Relaxed structures: amorphous Sb18Te44.3S37.7

A learned potential made each cell by melting and quenching, and set its density. DFT then relaxed only the atoms.

A cell of the glass (S30Sb14Te35), relaxed in r2SCAN-D3:
79
Lattice="13.471 0 0 0 13.471 0 0 0 13.471" pbc="T T T"
Te 10.963 12.776 0.081
S 1.129 8.029 0.213
Te 10.743 9.042 0.178
Te 6.299 3.528 0.308
Te 0.359 12.943 0.295
Te 4.093 0.064 0.696
Te 0.984 5.648 1.072
Te 3.832 2.759 1.304
Te 10.657 1.629 1.594
Sb 4.214 8.922 1.628
Te 13.066 9.279 1.642
S 7.7 9.345 2.036
Te 6.379 13.173 2.228
Te 10.391 5.543 2.588
S 2.7 10.495 2.907
Te 13.397 3.231 3.026
Sb 6.986 5.565 2.974
S 4.518 5.726 3.245
S 6.021 9.519 3.226
S 10.839 10.692 3.19
Te 13.189 6.059 3.444
S 7.321 3.184 3.543
Sb 9.433 8.842 3.913
Te 2.168 1.895 4.011
S 8.809 0.01 4.113
S 12.316 13.459 4.15
Te 2.04 8.745 4.483
Te 4.953 13.336 4.679
S 7.523 6.248 5.293
Sb 10.577 12.041 5.3
S 10.259 2.601 5.616
Sb 4.57 6.513 5.604
Te 0.818 13.459 5.599
S 11.138 5.702 5.725
S 8.595 10.313 5.735
Sb 7.901 3.562 5.883
Te 7.409 0.381 6.046
S 2.126 5.742 6.039
Te 11.784 8.062 6.222
S 12.387 10.714 6.483
S 5.202 4.42 6.794
Te 5.009 10.381 6.846
Sb 2.894 3.621 7.022
Te 2.28 9.848 6.98
Sb 10.941 3.975 7.478
S 10.195 13.123 7.527
Te 9.393 8.437 7.734
S 13.263 3.193 7.765
Te 3.279 13.217 7.927
Te 5.612 1.603 8.577
Sb 11.152 10.951 8.701
S 4.396 7.128 8.942
Sb 0.495 5.249 9.016
Te 5.815 9.077 9.218
Te 8.075 2.828 9.532
S 2.662 4.244 9.462
S 12.609 8.936 9.539
S 12.897 12.383 9.803
Te 10.25 6.839 9.895
Te 7.787 5.552 10.185
Te 2.286 0.428 10.382
Te 2.678 10.304 10.511
S 6.375 11.798 10.543
Te 2.736 7.52 10.715
Sb 8.52 12.974 10.703
S 9.673 10.829 10.92
Sb 12.499 2.321 11.187
Te 4.707 1.46 11.254
S 13.105 4.675 11.27
Sb 13.379 10.47 11.28
S 7.372 8.077 11.904
Te 4.772 5.551 12.496
Sb 7.151 10.639 12.714
Te 10.14 3.006 12.777
S 0.586 1.804 13.052
S 8.105 13.16 13.139
S 4.731 10.566 13.302
S 6.268 7.234 13.394
Te 10.573 6.163 13.451

A cell of the glass (S30Sb14Te35), relaxed in r2SCAN-D3:
79
Lattice="13.471 0 0 0 13.471 0 0 0 13.471" pbc="T T T"
S 8.395 12.353 0.5
Te 2.591 12.635 0.552
S 7.28 8.101 0.793
S 5.428 4.997 1.1
Te 5.296 12.427 1.13
Te 5.611 1.697 1.313
Te 13.386 3.884 1.356
S 7.383 4.677 1.607
Te 2.481 2.868 1.905
Sb 5.133 7.38 1.892
S 12.564 13.301 2.157
Sb 2.12 8.987 2.264
Te 10.328 5.955 2.455
S 4.443 9.728 2.604
S 2.81 6.666 2.723
Te 9.449 12.214 2.8
Sb 11.659 1.984 2.868
Te 13.038 6.121 3.094
S 6.98 1.636 3.33
S 2.38 13.064 3.788
Sb 6.535 4.363 4.008
Te 7.091 11.292 4.035
S 6.355 6.964 4.053
Te 9.43 8.071 4.173
Te 2.816 4.289 4.319
Te 12.045 9.127 4.45
Sb 13.356 12.848 4.554
S 1.64 9.578 4.684
S 13.099 1.829 4.848
Sb 3.43 11.216 4.975
S 8.681 4.153 5.272
Te 9.561 1.053 5.384
Te 6.033 0.442 5.501
S 10.515 12.343 5.47
Te 3.289 2.039 5.969
Te 7.857 9.988 6.414
Sb 8.366 6.089 6.769
Te 5.424 8.58 6.795
S 2.895 5.843 6.915
Te 5.498 3.124 7.193
Te 12.138 9.836 7.196
Te 0.581 6.131 7.381
S 10.697 6.355 7.473
S 10.259 1.714 7.64
S 5.873 12.633 7.735
Te 0.26 13.376 7.702
Te 2.517 11.858 7.787
Te 0.354 3.244 8.035
Te 1.086 9.046 8.062
S 8.541 1.755 8.777
Sb 8.005 12.779 8.97
S 8.008 5.065 9.111
Te 4.227 4.938 9.219
S 8.667 8.784 9.244
Te 4.69 9.278 9.286
Sb 9.825 6.595 9.78
Te 2.182 3.164 10.081
Sb 4.683 0.517 10.185
Sb 0.071 11.768 10.642
S 10.858 11.975 10.738
Sb 11.504 1.26 10.774
S 1.375 7.096 10.83
Te 12.034 4.188 10.919
Te 6.06 3.536 11.098
S 6.8 13.062 11.078
Sb 7.705 9.441 11.401
Te 3.136 11.782 11.368
S 0.264 0.592 11.579
Te 12.711 7.789 11.787
S 4.346 2.111 12.121
Te 2.872 6.124 12.415
S 7.106 7.248 12.398
S 9.866 9.128 12.715
Te 10.04 4.83 12.771
Te 0.226 10.079 12.994
S 10.969 1.229 13.154
Sb 10.632 11.41 13.164
Te 8.856 2.335 13.332
S 3.781 8.187 13.25

A cell of the glass (S30Sb14Te35), relaxed in r2SCAN-D3:
79
Lattice="13.471 0 0 0 13.471 0 0 0 13.471" pbc="T T T"
Te 4.59 2.085 0.234
Sb 2.248 5.745 0.228
Sb 11.792 5.891 0.207
S 1.278 13.249 0.359
Te 7.883 2.1 0.627
S 1.768 8.168 0.636
S 1.31 1.66 0.79
Te 10.699 2.476 1.072
Sb 6.709 5.704 1.111
S 0.133 5.037 1.565
Te 7.165 8.45 1.849
S 3.611 5.246 2.11
S 6.37 12.37 2.111
Sb 10.305 12.966 2.062
Te 0.31 11.304 2.481
Sb 4.002 12.296 2.743
S 3.842 9.821 2.924
S 8.196 4.845 3.033
Te 10.094 6.313 3.223
Te 12.348 8.969 3.41
S 9.39 10.942 3.414
S 12.439 13.044 3.385
S 8.973 0.958 3.576
Te 2.598 3.014 3.77
Te 5.378 2.792 3.886
Te 11.931 4.289 4.147
Te 0.998 7.391 4.085
S 6.888 8.212 4.309
Sb 7.649 12.441 4.256
Te 4.861 9.485 5.05
S 4.123 12.793 5.108
Te 1.985 0.731 5.354
S 3.879 6.103 5.451
S 13.114 2.164 5.704
Sb 6.329 5.898 5.834
S 10.5 4.034 6.139
Te 1.844 9.093 6.076
Te 5.805 1.724 6.369
Te 9.804 6.399 6.464
Te 9.401 9.797 6.583
Sb 12.492 9.656 6.751
Te 12.689 12.572 6.865
S 0.754 5.361 7.143
Te 9.649 12.84 7.052
Sb 3.139 4.619 7.256
S 6.156 7.794 7.422
Sb 13.213 3.269 7.894
Te 6.36 3.899 8.053
S 2.411 11.336 8.195
Te 9.777 1.886 8.394
S 1.878 2.028 8.621
Te 6.981 12.448 8.613
Te 8.382 9.484 9.117
Te 9.337 5.942 9.195
S 12.634 9.453 9.159
S 12.714 12.879 9.204
S 3.162 6.11 9.262
Sb 1.816 9.335 9.513
Sb 5.437 6.808 9.708
S 4.822 9.224 10.05
Sb 1.747 12.809 10.112
Te 11.854 6.637 10.23
Te 8.271 0.601 10.339
S 4.504 13.118 10.41
Te 10.285 10.802 10.726
Te 1.76 2.862 10.925
Te 4.554 3.295 11.269
S 1.689 10.725 11.534
S 12.211 4.63 11.579
Te 7.963 3.618 11.783
Te 11.665 1.557 12.09
S 4.792 6.733 12.48
S 7.439 8.992 12.541
Sb 4.884 9.157 12.512
Te 8.226 11.301 12.566
Te 12.323 12.492 12.707
Te 4.698 12.866 12.696
S 8.453 5.801 12.777
Te 13.216 8.25 12.759

A cell of the glass (S29Sb14Te34), relaxed in r2SCAN-D3:
77
Lattice="13.357 0 0 0 13.357 0 0 0 13.357" pbc="T T T"
Te 5.669 10.459 0.293
S 9.051 12.091 0.571
Te 6.85 4.45 0.682
S 3.188 5.095 0.711
Te 4.317 8.08 0.67
Te 10.668 1.937 0.845
Sb 0.333 9.828 0.784
S 10.832 4.32 1.156
S 2.769 12.08 1.243
Sb 9.647 9.805 1.43
Sb 7.379 7.266 1.793
S 12.548 11.801 1.766
Te 5.361 2.162 2.211
Te 7.768 13.014 2.379
Sb 1.051 13.219 2.548
Te 2.946 3.522 2.557
S 7.222 9.619 2.623
Te 0.571 6.447 2.849
S 12.743 8.563 2.763
S 3.42 8.436 2.9
S 9.502 6.987 3.089
Te 12.047 4.521 3.348
Te 9.792 1.108 3.557
Sb 3.986 10.89 3.559
Te 7.053 3.684 4.016
Te 5.505 5.945 4.084
S 1.858 11.745 4.392
S 10.174 10.711 4.516
Sb 9.131 8.472 5.037
S 5.488 13.16 5.153
Sb 12.32 10.15 5.632
Te 12.751 0.515 5.936
S 11.366 7.907 5.975
Te 4.223 9.386 5.997
Te 1.359 2.711 6.166
S 13.27 4.627 6.22
Te 9.355 13.058 6.298
Te 6.951 11.506 6.449
Te 10.855 3.089 6.631
Te 6.21 6.673 6.831
Te 3.928 0.478 6.874
Te 9.787 5.592 7.423
Te 4.211 3.233 7.451
S 9.055 1.707 7.642
Te 7.094 4.219 7.662
Te 2.647 6.545 7.942
Te 2.697 10.625 7.878
S 11.843 10.805 8.082
Te 0.654 8.409 8.336
Te 8.721 9.614 8.417
Sb 0.061 12.709 8.473
Te 12.25 5.945 9.015
Te 6.313 8.806 9.474
S 6.646 1.324 9.727
Sb 5.45 11.604 9.69
S 12.024 0.817 9.845
S 2.989 0.577 9.926
Te 9.295 12.016 9.99
Te 3.442 6.036 10.497
S 10.592 7.052 10.471
Sb 4.581 2.351 10.709
Te 9.447 3.774 10.911
S 1.958 4.169 10.899
Te 7.007 5.05 11.31
S 7.338 11.597 11.302
S 0.749 11.5 11.458
Te 8.296 1.349 11.56
S 4.071 10.801 11.694
Sb 12.408 13.193 12.13
Sb 2.665 13.018 12.221
S 0.49 7.082 12.291
Sb 11.356 7.163 12.805
S 11.566 9.667 12.768
S 4.672 0.997 12.873
S 0.887 1.272 12.965
Sb 0.902 4.797 13.077
S 8.572 8.287 13.123

A cell of the glass (S29Sb14Te35), relaxed in r2SCAN-D3:
78
Lattice="13.4221 0 0 0 13.4221 0 0 0 13.4221" pbc="T T T"
S 13.205 10.277 0.04
S 12.799 1.781 0.077
Sb 10.523 8.006 0.395
S 6.813 5.5 0.479
Sb 7.672 10.114 0.518
Te 11.762 3.802 0.633
Sb 7.778 3.032 0.902
S 0.194 5.204 0.888
S 3.064 11.442 0.905
Sb 4.541 4.815 1.164
Te 8.976 0.239 1.829
S 10.154 6.095 1.849
Te 5.551 8.526 1.775
S 5.603 2.644 2.019
S 9.658 9.78 1.963
S 7.08 12.315 2.556
Te 1.805 3.316 2.762
Te 13.27 11.964 2.828
Sb 7.735 6.323 2.882
Te 4.088 10.582 2.875
Te 3.28 1.157 3.725
S 8.43 4.155 3.88
Te 2.584 7.718 3.886
S 11.551 2.22 4.019
S 5.439 5.817 4.183
Te 12.456 9.704 4.157
Sb 10.434 0.067 4.508
Sb 6.216 3.641 4.883
Te 1.349 5.213 4.894
Te 7.452 11.732 5.039
Te 9.104 8.045 5.12
S 6.955 9.359 5.142
Te 1.339 13.201 5.085
S 11.626 6.695 5.246
S 1.144 9.106 5.185
S 8.435 1.232 5.505
Sb 12.881 2.203 6.072
S 11.833 0.204 6.938
Te 3.128 4.125 6.966
S 6.991 4.199 7.343
Te 4.356 7.665 7.342
Te 11.72 6.514 7.599
Te 8.158 0.118 7.664
Te 10.149 10.783 7.65
Te 5.255 0.391 7.769
Te 8.871 7.069 7.754
Te 10.949 3.674 7.932
Te 2.228 0.41 8.029
Te 5.045 10.6 7.965
Te 12.666 9.7 8.078
S 2.21 7.957 8.164
Te 2.271 11.062 8.289
Te 5.372 3.194 8.767
Te 8.15 9.631 9.207
Te 1.643 5.339 9.287
Te 5.7 6.765 9.703
Sb 10.979 13.086 9.859
Sb 8.127 2.216 10.494
Te 0.613 3.026 10.502
S 11.258 6.748 10.589
Sb 11.081 4.385 10.91
S 8.63 4.571 11.03
S 13.206 12.879 11.001
Te 0.371 9.877 11.071
Te 7.561 11.977 11.066
Te 4.631 8.813 11.224
S 5.09 12.105 11.187
S 10.365 11.169 11.363
S 10.278 1.496 11.514
Te 0.628 7.089 11.719
S 2.701 0.515 12.146
S 4.033 4.075 12.278
S 6.703 1.86 12.431
S 8.399 8.17 12.6
Sb 2.064 2.751 12.96
Sb 11.832 12.283 13.046
Te 3.017 7.732 13.17
Sb 4.653 13.15 13.393

A cell of the glass (S30Sb14Te35), relaxed in r2SCAN-D3:
79
Lattice="13.471 0 0 0 13.471 0 0 0 13.471" pbc="T T T"
S 4.336 5.22 0.559
Te 0.52 8.514 0.863
S 3.918 1.926 0.969
Te 10.813 5.587 0.994
Te 3.844 8.753 1.612
S 7.374 0.788 1.736
Te 0.075 5.915 1.834
Te 1.883 12.456 1.806
Te 6.663 8.659 1.857
Te 9.932 9.588 1.986
Te 4.672 13.363 2.031
S 12.994 2.49 2.142
Sb 4.604 3.735 2.541
S 7.812 2.583 2.643
Te 12.743 10.257 2.552
Sb 10.991 1.158 2.874
S 2.297 4.095 3.435
Te 1.321 1.908 3.704
Te 3.284 7.18 3.842
Te 8.424 12.774 3.912
S 12.331 12.939 4.087
Te 6.074 6.864 4.176
S 4.593 10.812 4.353
Te 9.104 6.365 4.621
Te 4.704 1.33 4.995
S 10.553 2.343 4.971
Sb 2.163 10.531 4.969
Sb 8.048 1.863 5.069
Sb 11.974 5.529 5.298
S 12.754 7.829 5.68
S 1.842 12.777 5.941
Sb 10.817 9.341 6.047
Te 5.626 11.914 6.218
S 9.275 12.378 6.32
Te 5.473 5.135 6.376
Sb 11.604 13.18 6.455
Te 1.432 5.041 6.604
Te 0.63 2.376 6.933
Te 8.29 4.962 6.865
S 12.558 10.903 6.869
S 2.517 9.831 7.299
Te 6.838 9.635 7.408
S 11.128 4.964 7.48
Te 4.203 1.934 7.696
Sb 3.217 12.216 7.94
Sb 4.535 8.092 8.072
S 10.243 8.523 8.292
S 6.327 2.632 8.542
S 9.852 2.18 8.713
Sb 12.166 7.023 8.786
Te 2.858 5.391 9.112
Sb 7.916 0.626 9.159
S 13.298 2.54 9.24
S 5.743 12.509 9.73
S 5.792 6.519 9.763
S 1.001 12.221 9.829
S 9.628 12.197 9.907
S 3.702 9.246 10.12
Te 12.243 10.845 10.092
Te 8.612 6.207 10.201
S 13.354 8.849 10.462
Te 1.751 2.274 10.687
S 11.061 6.043 10.779
Sb 9.916 2.869 11.06
Te 1.528 6.236 11.296
Te 7.409 9.838 11.304
S 7.869 1.437 11.516
Sb 5.236 8.042 11.618
Te 4.993 13.356 11.737
Te 1.519 12.977 12.036
S 11.425 1.238 12.112
Sb 9.887 12.791 12.253
S 11.961 11.315 12.44
Te 5.918 3.954 12.697
Te 0.899 3.891 12.758
Te 7.828 5.989 12.909
Te 10.586 8.069 13.284
Te 6.224 11.232 13.327
S 2.179 10.931 13.41
